Relaxed point defects in Zr7O8N4 (P1)

Each is one defect in a periodic cell, named by the atoms that it adds and removes. Nearby atoms may have rearranged, and its site needn't be the most stable one. Unless it was free, the lattice is the bulk crystal's, which may come from another functional.

One interstitial Se atom (N16O32SeZr28), relaxed in r2SCAN with the lattice free:
77
Lattice="-7.2887 6.2083 0.0865 -10.4127 -4.9163 -5.9829 13.4603 8.5896 18.1776" pbc="T T T"
O -9.342 -3.324 -4.407
Zr -10.725 -1.698 -4.265
O -11.666 0.62 -3.878
N -9.41 -0.454 -3.171
N -14.304 1.882 -3.081
Zr -10.25 1.645 -2.62
O -11.783 3.351 -2.311
Zr -13.843 3.377 -1.577
N -7.26 -0.841 -1.487
Zr -3.273 -1.348 -1.198
N -4.456 0.498 -0.91
O -9.572 2.96 -0.846
O -6.099 4.143 -0.066
Zr -6.219 0.016 0.112
O -7.397 1.8 0.069
O -12.502 4.259 0.062
O -2.52 -0.513 0.632
Zr -3.236 1.463 0.697
O -5.15 1.582 1.501
O -2.445 3.206 1.542
Zr -6.607 3.21 1.739
O -7.337 5.336 1.865
O -8.68 3.127 1.957
Zr -3.177 4.797 2.667
Zr -9.543 4.963 2.732
N -5.218 4.287 2.931
N -3.036 0.786 3.081
Zr -5.848 6.298 3.189
O -0.802 2.842 3.63
Se -8.007 6.427 4.388
N -3.186 4.056 4.634
Zr -2.472 2.113 4.747
O 1.79 1.69 4.833
Zr 0.83 3.65 4.765
Zr -5.433 3.569 4.937
N -0.324 5.483 5.133
N -6.58 5.459 5.188
O -3.299 6.759 6.022
O -1.145 3.001 6.201
Zr -2.085 5.045 6.174
O 1.542 4.395 6.648
O -4.775 4.447 6.75
Zr 0.922 6.385 6.801
Zr -5.356 6.42 6.871
O -1.026 6.621 7.527
O -4.56 8.127 7.832
Zr -2.466 8.185 7.832
O 3.899 4.278 8.108
O -2.407 4.429 8.17
Zr 1.799 3.647 8.619
N -0.184 3.129 9.049
N 1.078 5.596 9.001
N -1.158 9.377 8.999
Zr 5.334 5.234 9.422
Zr -0.971 5.244 9.495
O 3.762 7.01 9.671
O -2.525 7.065 9.683
Zr 1.789 6.869 10.506
N 0.957 8.765 10.59
N -5.188 8.909 10.63
Zr -1.237 8.482 10.942
N 4.911 4.177 11.248
O -0.322 6.526 11.17
O 5.909 6.639 11.299
O 1.978 5.423 12.076
O 3.037 7.948 12.126
Zr -4.201 9.859 12.195
Zr 1.758 9.695 12.275
O 8.029 5.467 12.381
O -0.4 9.317 12.759
Zr 6.101 5.084 12.911
O 3.113 11.495 13.61
Zr 8.966 6.801 13.911
O 6.88 6.78 14.214
Zr 6.012 8.663 14.771
N 5.25 10.637 15.096
Zr 5.957 11.854 16.641
